Relaxed point defects in Be4WN4 (P3m1)

Each is one defect in a periodic cell, named by the atoms that it adds and removes. Nearby atoms may have rearranged, and its site needn't be the most stable one. Unless it was free, the lattice is the bulk crystal's, which may come from another functional.

N in place of one W atom (Be108N109W26, charge -2, atomic moments summing to 0.9 μB), loosely relaxed in r2SCAN:
243
Lattice="8.5352 0 0 4.2676 7.3917 0 0 0 29.6543" pbc="T T T"
N 2.838 0.002 0.018
N 5.682 0.003 0.018
N 8.528 0.003 0.019
N 4.261 2.466 0.018
N 7.105 2.466 0.019
N 9.95 2.467 0.019
N 5.683 4.931 0.018
N 8.528 4.931 0.018
N 11.373 4.931 0.019
W 1.417 0.822 1.262
W 4.26 0.822 1.262
W 7.104 0.822 1.262
W 2.839 3.287 1.262
W 5.683 3.288 1.262
W 8.527 3.29 1.262
W 4.261 5.751 1.262
W 7.107 5.75 1.262
W 9.95 5.753 1.262
N 2.831 0.011 2.681
N 5.675 0.011 2.681
N 8.521 0.011 2.68
N 4.253 2.475 2.681
N 7.097 2.475 2.68
N 9.944 2.476 2.681
N 5.675 4.939 2.681
N 8.521 4.939 2.682
N 11.366 4.939 2.681
Be 2.848 1.633 3.445
Be 5.691 1.632 3.444
Be 8.537 1.633 3.44
Be 4.269 4.095 3.446
Be 7.114 4.097 3.443
Be 9.961 4.097 3.444
Be 5.692 6.559 3.443
Be 8.537 6.561 3.444
Be 11.382 6.56 3.443
N 2.851 1.629 5.072
N 5.69 1.628 5.071
N 8.537 1.632 5.064
N 4.271 4.088 5.073
N 7.114 4.094 5.069
N 9.962 4.095 5.07
N 5.693 6.553 5.069
N 8.537 6.558 5.07
N 11.383 6.555 5.068
W 4.272 2.447 6.32
W 1.428 2.452 6.31
W 7.113 2.454 6.309
W 2.849 4.915 6.317
W 5.693 4.912 6.316
W 8.538 4.916 6.313
W 4.272 7.378 6.306
W 7.113 7.378 6.313
W 9.962 7.377 6.312
N 2.829 1.631 7.73
N 5.7 1.63 7.73
N 8.532 1.649 7.701
N 4.264 4.092 7.716
N 7.109 4.104 7.718
N 9.954 4.104 7.718
N 5.679 6.57 7.718
N 8.531 6.567 7.711
N 11.382 6.571 7.717
Be 1.401 0.808 8.474
Be 4.282 0.783 8.502
Be 7.158 0.807 8.475
Be 2.858 3.26 8.517
Be 5.706 3.26 8.513
Be 8.549 3.283 8.507
Be 4.281 5.722 8.538
Be 7.117 5.73 8.501
Be 9.979 5.729 8.504
N 1.239 0.815 10.103
N 4.281 0.802 10.103
N 7.32 0.808 10.104
N 2.842 3.242 10.122
N 5.714 3.235 10.114
N 8.547 3.28 10.109
N 4.278 5.62 10.12
N 7.106 5.746 10.094
N 9.985 5.745 10.098
N 8.547 0.649 10.801
W 4.276 2.433 11.345
W 2.888 4.931 11.331
W 5.665 4.928 11.333
W 8.538 4.929 11.329
W 1.428 2.444 11.373
W 7.124 2.44 11.373
W 7.088 7.371 11.356
W 9.995 7.367 11.359
N 2.859 3.258 12.749
N 8.551 3.273 12.739
N 7.144 5.724 12.745
N 9.953 5.72 12.745
N 4.281 0.797 12.763
N 5.699 3.256 12.757
N 4.276 5.649 12.832
N 1.523 0.875 12.88
N 7.033 0.873 12.887
Be 8.544 1.487 13.434
Be 5.571 6.631 13.397
Be 11.51 6.628 13.392
Be 2.857 1.631 13.547
Be 5.692 1.633 13.544
Be 4.272 4.112 13.53
Be 7.078 4.108 13.496
Be 10 4.107 13.496
Be 8.54 6.585 13.5
Be 7.102 0.826 15.049
Be 1.441 0.826 15.062
N 8.543 1.629 15.123
Be 8.539 3.266 15.149
N 7.118 4.101 15.135
N 9.966 4.1 15.136
Be 4.271 5.738 15.085
N 5.69 6.568 15.113
N 8.542 6.564 15.143
N 11.394 6.567 15.111
N 2.865 1.642 15.191
N 5.686 1.642 15.191
N 4.274 4.09 15.177
Be 7.102 5.758 15.161
Be 9.977 5.758 15.157
Be 4.273 0.823 15.301
Be 2.853 3.28 15.297
Be 5.689 3.279 15.29
Be 2.818 1.619 16.842
Be 5.728 1.621 16.841
Be 8.538 1.609 16.793
Be 4.274 4.14 16.836
Be 7.137 4.115 16.817
Be 9.941 4.116 16.818
Be 8.54 6.542 16.82
Be 5.672 6.585 16.791
Be 11.408 6.587 16.79
N 4.269 0.812 17.542
N 2.838 3.293 17.536
N 5.699 3.294 17.538
N 8.536 3.29 17.545
N 7.114 5.75 17.542
N 9.958 5.75 17.544
N 1.417 0.819 17.579
N 7.12 0.819 17.581
N 4.269 5.759 17.569
Be 4.267 2.468 18.328
Be 7.13 2.475 18.343
Be 9.938 2.474 18.342
Be 5.702 4.946 18.342
Be 11.367 4.946 18.34
Be 7.107 7.376 18.344
Be 9.96 7.377 18.344
Be 8.534 0.003 18.351
Be 8.533 4.931 18.356
N 2.842 0.006 19.997
N 5.685 0.006 19.997
N 8.531 0.007 20.003
Be 1.422 0.823 20.032
Be 7.112 0.823 20.03
N 4.263 2.471 19.984
N 7.109 2.473 19.996
N 9.953 2.473 19.996
N 5.687 4.935 19.996
N 8.531 4.935 20.003
N 11.375 4.935 19.995
Be 4.267 5.751 20.044
Be 4.267 0.823 20.059
Be 2.843 3.288 20.059
Be 5.69 3.288 20.059
Be 8.535 3.288 20.092
Be 7.112 5.751 20.093
Be 9.957 5.751 20.09
Be 2.836 0.015 21.675
Be 5.691 0.015 21.675
Be 8.531 0.009 21.674
Be 1.423 2.462 21.675
Be 4.263 2.47 21.671
Be 7.104 2.461 21.675
Be 2.848 4.934 21.675
Be 5.678 4.934 21.675
Be 8.531 4.934 21.681
N 1.422 0.824 22.399
N 4.266 0.825 22.388
N 7.111 0.823 22.4
N 2.845 3.286 22.388
N 5.687 3.286 22.388
N 8.534 3.285 22.383
N 4.266 5.749 22.396
N 7.11 5.751 22.383
N 9.958 5.751 22.384
Be 2.846 1.645 23.205
Be 5.687 1.645 23.205
Be 8.534 1.643 23.203
Be 4.266 4.105 23.205
Be 7.108 4.105 23.2
Be 9.96 4.105 23.2
Be 5.688 6.572 23.202
Be 8.534 6.576 23.199
Be 11.38 6.572 23.202
N 2.845 1.642 24.847
N 5.689 1.642 24.847
N 8.534 1.642 24.846
N 4.267 4.105 24.847
N 7.112 4.106 24.843
N 9.957 4.106 24.844
N 5.69 6.569 24.846
N 8.534 6.57 24.843
N 11.379 6.569 24.846
Be 1.418 0.826 24.944
Be 7.108 0.826 24.944
Be 4.263 5.753 24.947
Be 4.263 0.826 24.957
Be 2.841 3.289 24.957
Be 5.686 3.289 24.956
Be 8.531 3.29 24.953
Be 7.109 5.753 24.952
Be 9.953 5.753 24.951
Be 2.841 1.642 26.528
Be 5.69 1.642 26.527
Be 8.533 1.641 26.526
Be 4.265 4.109 26.528
Be 7.11 4.107 26.527
Be 9.955 4.107 26.527
Be 5.687 6.572 26.526
Be 8.533 6.57 26.526
Be 11.379 6.572 26.526
N 1.416 0.827 27.225
N 4.262 0.826 27.222
N 7.107 0.827 27.225
N 2.839 3.291 27.222
N 5.685 3.291 27.222
N 8.529 3.291 27.222
N 4.262 5.755 27.225
N 7.107 5.754 27.222
N 9.952 5.754 27.222
Be 2.838 0.004 28.035
Be 5.685 0.004 28.035
Be 8.529 0.004 28.036
Be 4.261 2.468 28.034
Be 7.107 2.467 28.035
Be 9.951 2.467 28.035
Be 5.684 4.933 28.035
Be 8.529 4.932 28.034
Be 11.374 4.933 28.035

Be in place of one N atom (Be109N107W27, charge +1), loosely relaxed in r2SCAN:
243
Lattice="8.5352 0 0 4.2676 7.3917 0 0 0 29.6543" pbc="T T T"
N 5.694 0.011 0.011
N 8.518 0.018 0.02
N 4.251 2.479 0.003
N 7.102 2.476 0.032
N 9.94 2.477 0.02
N 5.674 4.943 0.003
N 8.532 4.93 0.01
N 11.372 4.938 0.015
W 1.411 0.831 1.242
W 4.255 0.823 1.217
W 5.671 3.299 1.249
W 7.107 5.764 1.217
W 9.951 5.757 1.244
W 7.11 0.839 1.278
W 2.832 3.29 1.253
W 8.524 3.286 1.275
W 4.26 5.764 1.252
N 2.84 0.014 2.648
N 5.662 0.007 2.665
N 8.544 0.038 2.704
N 4.241 2.477 2.661
N 7.067 2.512 2.674
N 9.942 2.455 2.703
N 11.367 4.948 2.671
N 5.675 4.96 2.661
N 8.526 4.964 2.665
Be 5.448 1.514 3.385
Be 2.885 1.629 3.402
Be 4.252 4.12 3.423
Be 9.969 4.104 3.425
Be 7.11 4.354 3.369
Be 5.725 6.543 3.404
Be 8.55 6.559 3.425
Be 11.39 6.568 3.425
Be 8.984 1.394 3.682
Be 7.012 2.519 4.264
N 2.891 1.603 5.026
N 5.738 1.676 5.019
N 7.114 4.046 5.02
N 5.746 6.553 5.029
N 4.276 4.105 5.051
N 9.961 4.065 5.051
N 8.573 6.549 5.055
N 11.417 6.59 5.051
W 0.076 0.017 6.24
W 1.449 2.383 6.241
W 5.732 0.005 6.293
W 4.279 2.455 6.301
W 2.863 4.912 6.284
W 5.703 4.92 6.301
W 8.553 4.884 6.292
W 7.151 7.367 6.294
W 7.107 2.468 6.43
N 2.844 1.636 7.688
N 5.659 1.622 7.749
N 8.568 1.629 7.708
N 4.266 4.113 7.69
N 9.967 4.115 7.704
N 7.124 4.151 7.747
N 5.695 6.58 7.682
N 8.564 6.558 7.687
N 11.384 6.566 7.702
Be 1.44 0.803 8.48
Be 4.309 0.789 8.488
Be 7.157 0.761 8.484
Be 2.839 3.263 8.469
Be 5.701 3.273 8.494
Be 8.608 3.269 8.484
Be 7.155 5.72 8.489
Be 9.987 5.726 8.474
Be 4.276 5.752 8.469
N 1.448 0.796 10.096
N 4.288 0.794 10.099
N 7.139 0.798 10.095
N 2.869 3.26 10.088
N 5.711 3.263 10.101
N 8.562 3.26 10.095
N 4.294 5.727 10.088
N 7.138 5.733 10.1
N 9.981 5.727 10.092
W 1.447 2.445 11.335
W 4.286 2.445 11.335
W 7.134 2.447 11.333
W 2.867 4.911 11.33
W 5.713 4.909 11.335
W 8.557 4.909 11.335
W 4.288 7.373 11.335
W 7.134 7.377 11.34
W 9.982 7.373 11.336
N 1.449 0.795 12.749
N 4.295 0.795 12.749
N 7.14 0.795 12.747
N 2.872 3.26 12.746
N 5.717 3.259 12.747
N 8.562 3.258 12.746
N 4.294 5.722 12.745
N 7.14 5.722 12.749
N 9.986 5.722 12.746
Be 2.856 1.636 13.535
Be 5.701 1.636 13.535
Be 8.547 1.636 13.535
Be 4.279 4.1 13.534
Be 7.124 4.1 13.535
Be 9.97 4.1 13.534
Be 5.701 6.564 13.535
Be 8.547 6.564 13.536
Be 11.392 6.563 13.534
N 2.859 1.633 15.159
N 5.704 1.633 15.159
N 8.549 1.633 15.159
N 4.281 4.097 15.159
N 7.126 4.097 15.159
N 9.971 4.097 15.158
N 5.704 6.561 15.159
N 8.549 6.561 15.159
N 11.394 6.561 15.158
Be 1.433 0.816 15.308
Be 4.278 0.816 15.309
Be 7.123 0.816 15.308
Be 2.855 3.28 15.309
Be 5.701 3.28 15.308
Be 8.546 3.28 15.308
Be 4.278 5.744 15.31
Be 7.123 5.744 15.309
Be 9.968 5.744 15.309
Be 2.856 1.635 16.847
Be 5.701 1.636 16.847
Be 8.546 1.636 16.847
Be 4.279 4.099 16.847
Be 7.124 4.099 16.847
Be 9.968 4.099 16.847
Be 5.701 6.563 16.847
Be 8.546 6.563 16.847
Be 11.391 6.564 16.847
N 1.428 0.822 17.518
N 4.273 0.822 17.518
N 7.119 0.822 17.518
N 2.851 3.286 17.517
N 5.696 3.285 17.518
N 8.541 3.285 17.518
N 4.273 5.749 17.517
N 7.119 5.749 17.518
N 9.964 5.749 17.517
Be 0.004 0.001 18.366
Be 2.849 0 18.366
Be 5.694 0 18.366
Be 1.426 2.464 18.366
Be 4.272 2.464 18.366
Be 7.117 2.464 18.367
Be 2.849 4.928 18.366
Be 5.695 4.928 18.366
Be 8.539 4.928 18.366
N 2.844 0.006 19.994
N 5.689 0.006 19.994
N 8.534 0.006 19.994
N 4.267 2.47 19.994
N 7.112 2.47 19.995
N 9.957 2.47 19.994
N 5.689 4.933 19.994
N 8.534 4.933 19.994
N 11.379 4.933 19.994
Be 1.425 0.822 20.129
Be 4.27 0.822 20.13
Be 7.115 0.822 20.13
Be 2.848 3.286 20.127
Be 5.693 3.286 20.128
Be 8.538 3.286 20.13
Be 4.27 5.749 20.127
Be 7.115 5.749 20.13
Be 9.96 5.749 20.129
Be 2.843 0.006 21.679
Be 5.688 0.006 21.68
Be 8.534 0.005 21.68
Be 4.265 2.47 21.68
Be 7.11 2.471 21.681
Be 9.957 2.47 21.68
Be 5.688 4.934 21.679
Be 8.533 4.935 21.68
Be 11.379 4.934 21.68
N 1.424 0.822 22.362
N 4.269 0.822 22.361
N 7.114 0.822 22.363
N 2.847 3.286 22.363
N 5.691 3.286 22.363
N 8.537 3.286 22.363
N 4.269 5.749 22.363
N 7.114 5.75 22.361
N 9.959 5.75 22.362
Be 2.845 1.645 23.2
Be 5.687 1.646 23.2
Be 8.534 1.646 23.198
Be 4.267 4.11 23.198
Be 7.111 4.113 23.2
Be 9.956 4.111 23.198
Be 5.691 6.574 23.2
Be 8.533 6.575 23.201
Be 11.378 6.574 23.198
N 2.843 1.646 24.833
N 5.689 1.646 24.834
N 8.533 1.646 24.833
N 4.266 4.11 24.833
N 7.111 4.109 24.834
N 9.955 4.109 24.833
N 5.688 6.574 24.833
N 8.533 6.573 24.834
N 11.378 6.574 24.833
Be 7.107 0.83 24.948
Be 2.839 3.294 24.947
Be 8.529 3.293 24.948
Be 4.262 5.758 24.947
Be 1.416 0.83 24.953
Be 4.262 0.83 24.963
Be 5.685 3.293 24.952
Be 7.107 5.757 24.964
Be 9.952 5.757 24.953
Be 8.529 1.649 26.517
Be 2.837 1.653 26.514
Be 5.689 1.65 26.516
Be 4.261 4.113 26.514
Be 7.108 4.108 26.516
Be 9.955 4.111 26.515
Be 5.679 6.576 26.514
Be 8.534 6.574 26.516
Be 11.378 6.575 26.515
N 1.412 0.833 27.214
N 4.26 0.833 27.208
N 7.105 0.833 27.219
N 2.836 3.297 27.216
N 5.682 3.296 27.216
N 8.526 3.295 27.22
N 4.258 5.761 27.216
N 7.104 5.759 27.208
N 9.951 5.759 27.214
Be 2.833 0.012 27.999
Be 5.689 0.011 28.016
Be 8.522 0.014 28.022
Be 4.257 2.477 28.01
Be 7.106 2.474 28.029
Be 9.945 2.477 28.021
Be 5.678 4.938 28.01
Be 8.53 4.933 28.015
Be 11.372 4.938 28.018
N 2.829 0.014 29.643

Be in place of one N atom (Be109N107W27, charge +3), loosely relaxed in r2SCAN:
243
Lattice="8.5352 0 0 4.2676 7.3917 0 0 0 29.6543" pbc="T T T"
N 5.681 0.013 0.02
N 4.264 2.48 0.031
N 7.097 2.478 0.031
N 5.679 4.93 0.031
N 8.527 4.94 0.02
N 11.372 4.939 0.019
W 4.259 0.84 1.26
W 7.101 0.839 1.261
W 2.845 3.292 1.264
W 5.684 3.294 1.278
W 8.517 3.297 1.26
W 4.267 5.755 1.264
W 7.096 5.753 1.259
W 9.95 5.761 1.26
W 1.416 0.831 1.374
N 2.843 0.012 2.689
N 5.674 0.021 2.659
N 8.506 0.015 2.687
N 4.246 2.479 2.67
N 7.103 2.479 2.67
N 9.939 2.496 2.685
N 8.518 4.948 2.659
N 11.367 4.946 2.661
N 5.674 4.953 2.668
Be 2.875 1.647 3.488
Be 5.696 1.628 3.474
Be 8.513 1.652 3.489
Be 4.264 4.106 3.474
Be 7.127 4.105 3.474
Be 9.964 4.104 3.472
Be 5.698 6.539 3.488
Be 8.538 6.565 3.473
Be 11.386 6.563 3.474
N 2.849 1.638 5.084
N 5.693 1.638 5.078
N 8.539 1.639 5.086
N 4.271 4.102 5.077
N 7.116 4.103 5.077
N 9.961 4.102 5.077
N 5.693 6.564 5.084
N 8.538 6.565 5.078
N 11.385 6.563 5.079
W 1.429 2.46 6.324
W 4.271 2.459 6.323
W 7.117 2.46 6.321
W 2.848 4.921 6.322
W 5.695 4.922 6.324
W 8.54 4.922 6.32
W 4.273 7.387 6.325
W 7.117 7.386 6.324
W 9.962 7.385 6.319
N 2.842 1.648 7.725
N 5.687 1.647 7.722
N 8.532 1.648 7.725
N 4.265 4.111 7.722
N 7.11 4.112 7.724
N 9.954 4.112 7.724
N 5.687 6.575 7.725
N 8.532 6.575 7.723
N 11.377 6.575 7.722
Be 1.437 0.805 8.495
Be 4.283 0.805 8.493
Be 7.126 0.805 8.493
Be 2.86 3.269 8.494
Be 5.704 3.269 8.493
Be 8.549 3.269 8.495
Be 4.282 5.732 8.494
Be 7.127 5.732 8.495
Be 9.972 5.733 8.494
N 1.436 0.802 10.109
N 4.282 0.803 10.107
N 7.127 0.802 10.108
N 2.859 3.268 10.108
N 5.703 3.266 10.107
N 8.55 3.266 10.11
N 4.281 5.73 10.108
N 7.127 5.731 10.109
N 9.972 5.731 10.108
W 1.438 2.446 11.346
W 4.278 2.447 11.344
W 7.122 2.447 11.343
W 2.856 4.911 11.345
W 5.701 4.911 11.344
W 8.548 4.912 11.345
W 4.28 7.374 11.345
W 7.125 7.377 11.345
W 9.968 7.375 11.343
N 1.44 0.797 12.765
N 4.286 0.797 12.764
N 7.131 0.797 12.763
N 2.864 3.26 12.764
N 5.708 3.26 12.763
N 8.553 3.26 12.763
N 4.286 5.724 12.764
N 7.13 5.724 12.763
N 9.976 5.725 12.764
Be 2.852 1.636 13.524
Be 5.695 1.636 13.525
Be 8.538 1.636 13.524
Be 4.274 4.098 13.525
Be 7.116 4.098 13.524
Be 9.963 4.097 13.523
Be 5.695 6.561 13.524
Be 8.538 6.563 13.523
Be 11.387 6.563 13.523
Be 1.426 0.816 15.246
N 2.852 1.632 15.16
N 5.697 1.632 15.159
N 8.543 1.632 15.16
N 4.274 4.097 15.159
N 7.12 4.097 15.159
N 9.965 4.097 15.158
Be 9.962 5.744 15.245
N 5.697 6.561 15.16
N 8.542 6.56 15.158
N 11.387 6.56 15.158
Be 4.271 0.816 15.258
Be 7.116 0.816 15.258
Be 2.849 3.28 15.258
Be 5.694 3.28 15.264
Be 8.539 3.28 15.258
Be 4.271 5.744 15.258
Be 7.117 5.744 15.258
Be 2.848 1.636 16.837
Be 5.694 1.635 16.834
Be 8.54 1.636 16.837
Be 4.27 4.101 16.834
Be 7.118 4.101 16.834
Be 9.962 4.105 16.833
Be 5.694 6.565 16.836
Be 8.543 6.562 16.833
Be 11.38 6.562 16.833
N 4.268 0.82 17.544
N 7.112 0.82 17.544
N 2.844 3.286 17.543
N 5.69 3.285 17.538
N 8.535 3.286 17.544
N 4.266 5.749 17.543
N 7.114 5.749 17.543
N 9.957 5.749 17.549
N 1.422 0.821 17.555
Be 5.688 0.003 18.345
Be 4.268 2.468 18.344
Be 7.108 2.468 18.344
Be 9.956 2.476 18.34
Be 5.687 4.926 18.344
Be 8.532 4.929 18.345
Be 11.379 4.929 18.346
Be 7.118 7.389 18.34
Be 12.792 7.388 18.34
N 2.838 0.008 19.989
N 5.684 0.007 19.995
N 8.53 0.008 19.99
Be 1.42 0.823 19.982
Be 4.264 0.824 20.039
Be 7.11 0.824 20.039
N 4.261 2.471 19.99
N 7.107 2.471 19.99
N 9.951 2.469 19.99
Be 2.842 3.286 20.041
Be 8.532 3.286 20.04
N 5.684 4.935 19.99
N 8.529 4.935 19.995
N 11.374 4.935 19.995
Be 4.266 5.751 20.042
Be 7.109 5.751 20.04
Be 9.955 5.751 20.036
Be 5.687 3.287 20.057
Be 2.824 0.016 21.656
Be 5.684 0.012 21.663
Be 8.543 0.017 21.655
Be 4.256 2.468 21.658
Be 7.111 2.468 21.658
Be 9.95 2.454 21.655
Be 5.684 4.94 21.658
Be 8.525 4.933 21.662
Be 11.377 4.933 21.662
N 1.417 0.826 22.434
N 4.256 0.831 22.401
N 7.114 0.831 22.401
N 2.841 3.283 22.4
N 5.685 3.29 22.388
N 8.529 3.282 22.4
N 4.269 5.757 22.399
N 7.101 5.757 22.4
N 9.952 5.754 22.41
Be 9.953 4.084 23.146
Be 8.509 6.587 23.146
Be 11.399 6.587 23.146
Be 2.84 1.647 23.182
Be 8.532 1.646 23.183
Be 5.687 1.659 23.173
Be 4.274 4.104 23.172
Be 7.098 4.103 23.173
Be 5.685 6.574 23.181
Be 9.95 5.758 24.68
Be 1.416 0.829 24.846
Be 4.265 0.822 24.835
Be 7.1 0.822 24.838
N 5.686 1.646 24.829
Be 2.833 3.302 24.838
Be 8.532 3.302 24.839
N 4.263 4.11 24.828
N 7.109 4.11 24.829
N 9.953 4.115 24.791
Be 4.251 5.757 24.838
Be 7.115 5.757 24.836
N 8.535 6.572 24.792
N 11.372 6.572 24.792
N 2.839 1.646 24.867
N 8.534 1.645 24.868
Be 5.682 3.294 24.882
N 5.686 6.575 24.866
Be 9.955 4.192 26.423
Be 8.592 6.538 26.426
Be 11.31 6.533 26.424
Be 5.683 1.647 26.495
Be 2.976 1.728 26.507
Be 8.398 1.724 26.511
Be 4.249 4.121 26.496
Be 7.112 4.118 26.496
Be 5.684 6.413 26.504
N 4.265 0.821 27.233
N 7.097 0.82 27.233
N 2.831 3.311 27.228
N 5.681 3.295 27.24
N 8.533 3.31 27.232
N 4.245 5.756 27.227
N 7.116 5.758 27.23
N 9.95 5.758 27.229
Be 5.681 0.004 28.032
Be 9.949 2.824 28.035
Be 8.531 4.941 28.032
Be 11.368 4.94 28.032
Be 7.394 7.235 28.038
Be 12.496 7.231 28.037
Be 4.297 2.503 28.065
Be 7.064 2.5 28.064
Be 5.677 4.89 28.065
Be 1.407 0.84 28.809
N 0.052 0.041 29.639
N 2.774 0.045 29.642
N 1.416 2.409 29.637

Be in place of one N atom (Be109N107W27, charge -1), loosely relaxed in r2SCAN:
243
Lattice="8.5352 0 0 4.2676 7.3917 0 0 0 29.6543" pbc="T T T"
W 1.375 0.868 1.233
W 4.218 0.86 1.226
W 7.056 0.866 1.207
W 2.795 3.332 1.225
W 5.628 3.341 1.205
W 8.484 3.345 1.197
W 4.221 5.801 1.231
W 7.066 5.799 1.224
W 9.917 5.792 1.233
N 2.795 0.049 2.647
N 5.644 0.049 2.637
N 4.214 2.512 2.641
N 9.889 2.523 2.644
N 7.001 2.555 2.582
N 5.638 4.985 2.644
N 8.485 4.977 2.634
N 8.474 0.082 2.666
N 11.334 4.978 2.651
Be 8.328 1.821 3.171
Be 5.643 1.639 3.421
Be 2.846 1.662 3.436
Be 4.25 4.121 3.444
Be 7.091 4.163 3.421
Be 5.682 6.576 3.433
Be 8.521 6.585 3.437
Be 9.951 4.113 3.46
Be 11.375 6.591 3.469
Be 8.979 1.273 4.85
N 5.712 1.592 5.026
N 7.155 4.091 5.028
N 2.839 1.62 5.057
N 4.307 4.077 5.067
N 10.011 4.083 5.081
N 8.557 6.546 5.056
N 11.416 6.516 5.095
N 5.68 6.615 5.062
W 7.234 2.362 6.143
W 4.316 2.424 6.304
W 2.882 4.887 6.333
W 5.741 4.885 6.3
W 8.58 4.892 6.299
W 9.993 7.349 6.301
W 7.141 7.372 6.322
W 1.503 2.469 6.411
W 4.281 7.289 6.445
N 5.74 1.611 7.712
N 4.324 4.072 7.724
N 7.158 4.083 7.717
N 8.555 6.551 7.722
N 2.929 1.605 7.784
N 8.557 1.621 7.755
N 9.974 4.139 7.773
N 5.773 6.511 7.787
N 11.344 6.523 7.781
Be 5.79 3.22 8.433
Be 1.489 0.772 8.476
Be 4.321 0.783 8.471
Be 7.136 0.814 8.465
Be 2.903 3.241 8.472
Be 8.539 3.242 8.459
Be 4.332 5.688 8.476
Be 7.16 5.699 8.47
Be 9.991 5.713 8.487
N 1.462 0.785 10.112
N 4.311 0.781 10.115
N 7.148 0.784 10.113
N 5.733 3.248 10.097
N 2.884 3.253 10.112
N 8.571 3.252 10.111
N 4.303 5.711 10.112
N 7.158 5.709 10.116
N 9.989 5.717 10.127
W 1.458 2.43 11.343
W 4.307 2.429 11.341
W 7.147 2.428 11.344
W 2.881 4.894 11.348
W 5.726 4.894 11.341
W 4.305 7.357 11.344
W 7.148 7.355 11.347
W 8.57 4.894 11.352
W 9.992 7.36 11.353
N 1.462 0.781 12.772
N 4.306 0.782 12.776
N 7.154 0.78 12.776
N 2.885 3.244 12.771
N 5.729 3.245 12.771
N 8.575 3.243 12.775
N 4.308 5.708 12.772
N 7.15 5.708 12.777
N 9.998 5.708 12.78
Be 2.868 1.623 13.526
Be 5.712 1.624 13.527
Be 8.557 1.622 13.527
Be 4.291 4.085 13.526
Be 7.133 4.085 13.528
Be 9.981 4.085 13.528
Be 5.712 6.548 13.526
Be 8.557 6.55 13.529
Be 11.404 6.549 13.528
N 2.864 1.624 15.164
N 5.71 1.624 15.164
N 8.555 1.623 15.165
N 4.287 4.087 15.164
N 7.132 4.087 15.165
N 9.977 4.087 15.165
N 5.709 6.551 15.164
N 8.555 6.551 15.165
N 11.4 6.551 15.165
Be 1.439 0.807 15.281
Be 4.284 0.807 15.281
Be 7.129 0.807 15.281
Be 2.861 3.271 15.285
Be 5.706 3.271 15.287
Be 8.551 3.271 15.282
Be 4.284 5.735 15.285
Be 7.128 5.735 15.281
Be 9.974 5.735 15.28
Be 2.858 1.63 16.845
Be 5.703 1.629 16.845
Be 8.548 1.63 16.845
Be 4.28 4.094 16.845
Be 7.126 4.095 16.845
Be 9.97 4.094 16.845
Be 5.703 6.558 16.845
Be 8.548 6.558 16.845
Be 11.393 6.558 16.845
N 1.429 0.817 17.53
N 4.274 0.817 17.53
N 7.12 0.817 17.53
N 2.852 3.281 17.529
N 5.697 3.281 17.528
N 8.542 3.281 17.53
N 4.274 5.745 17.529
N 7.12 5.745 17.53
N 9.965 5.745 17.531
Be 0.002 0 18.366
Be 2.847 0 18.366
Be 5.692 -0.001 18.367
Be 1.424 2.464 18.366
Be 4.269 2.464 18.366
Be 7.114 2.464 18.366
Be 2.846 4.928 18.367
Be 5.692 4.928 18.366
Be 8.537 4.928 18.367
N 2.837 0.01 19.995
N 5.682 0.01 19.995
N 8.527 0.01 19.995
N 4.26 2.474 19.994
N 7.105 2.474 19.994
N 9.95 2.474 19.994
N 5.682 4.938 19.994
N 8.527 4.938 19.995
N 11.372 4.938 19.995
Be 1.418 0.826 20.131
Be 4.263 0.826 20.131
Be 7.108 0.826 20.132
Be 2.841 3.29 20.132
Be 5.686 3.29 20.132
Be 8.531 3.29 20.132
Be 4.263 5.754 20.133
Be 7.108 5.754 20.131
Be 9.953 5.754 20.132
Be 2.833 0.014 21.678
Be 5.678 0.015 21.678
Be 8.523 0.015 21.678
Be 4.256 2.478 21.678
Be 7.101 2.478 21.677
Be 9.945 2.478 21.678
Be 5.679 4.942 21.678
Be 8.523 4.942 21.678
Be 11.368 4.942 21.678
N 1.413 0.831 22.352
N 4.258 0.831 22.352
N 7.103 0.831 22.351
N 2.836 3.294 22.351
N 5.681 3.294 22.351
N 8.526 3.294 22.351
N 4.258 5.758 22.351
N 7.103 5.758 22.352
N 9.948 5.758 22.351
Be 2.829 1.66 23.199
Be 5.675 1.66 23.2
Be 8.518 1.66 23.2
Be 4.252 4.123 23.2
Be 7.096 4.122 23.2
Be 9.941 4.123 23.2
Be 5.674 6.587 23.199
Be 8.519 6.587 23.199
Be 11.364 6.588 23.2
N 2.823 1.664 24.822
N 5.668 1.664 24.823
N 8.513 1.664 24.823
N 4.245 4.128 24.822
N 7.091 4.128 24.823
N 9.936 4.128 24.823
N 5.668 6.592 24.822
N 8.513 6.592 24.822
N 11.358 6.591 24.823
Be 1.397 0.848 24.975
Be 4.242 0.848 24.973
Be 7.087 0.848 24.983
Be 2.819 3.312 24.978
Be 5.664 3.312 24.985
Be 8.51 3.312 24.985
Be 4.242 5.776 24.977
Be 7.087 5.776 24.975
Be 9.932 5.776 24.979
Be 2.818 1.667 26.506
Be 5.66 1.667 26.506
Be 8.51 1.667 26.506
Be 4.239 4.133 26.507
Be 7.085 4.136 26.506
Be 9.933 4.133 26.507
Be 5.664 6.598 26.507
Be 8.506 6.599 26.506
Be 11.354 6.596 26.507
N 1.39 0.855 27.176
N 4.234 0.855 27.176
N 7.08 0.854 27.171
N 2.812 3.319 27.175
N 5.656 3.32 27.169
N 8.503 3.32 27.169
N 4.235 5.784 27.175
N 7.08 5.784 27.175
N 9.926 5.783 27.174
Be 2.809 0.036 28.016
Be 5.653 0.032 28.01
Be 8.502 0.035 28.013
Be 4.228 2.497 28.01
Be 7.075 2.5 27.999
Be 9.924 2.497 28.01
Be 5.653 4.967 28.01
Be 8.502 4.968 28.007
Be 11.347 4.963 28.017
N 2.796 0.047 29.639
N 5.637 0.038 29.632
N 8.489 0.047 29.635
N 4.211 2.505 29.632
N 7.054 2.516 29.614
N 9.912 2.51 29.63
N 5.637 4.985 29.632
N 8.492 4.988 29.628
N 11.338 4.975 29.64
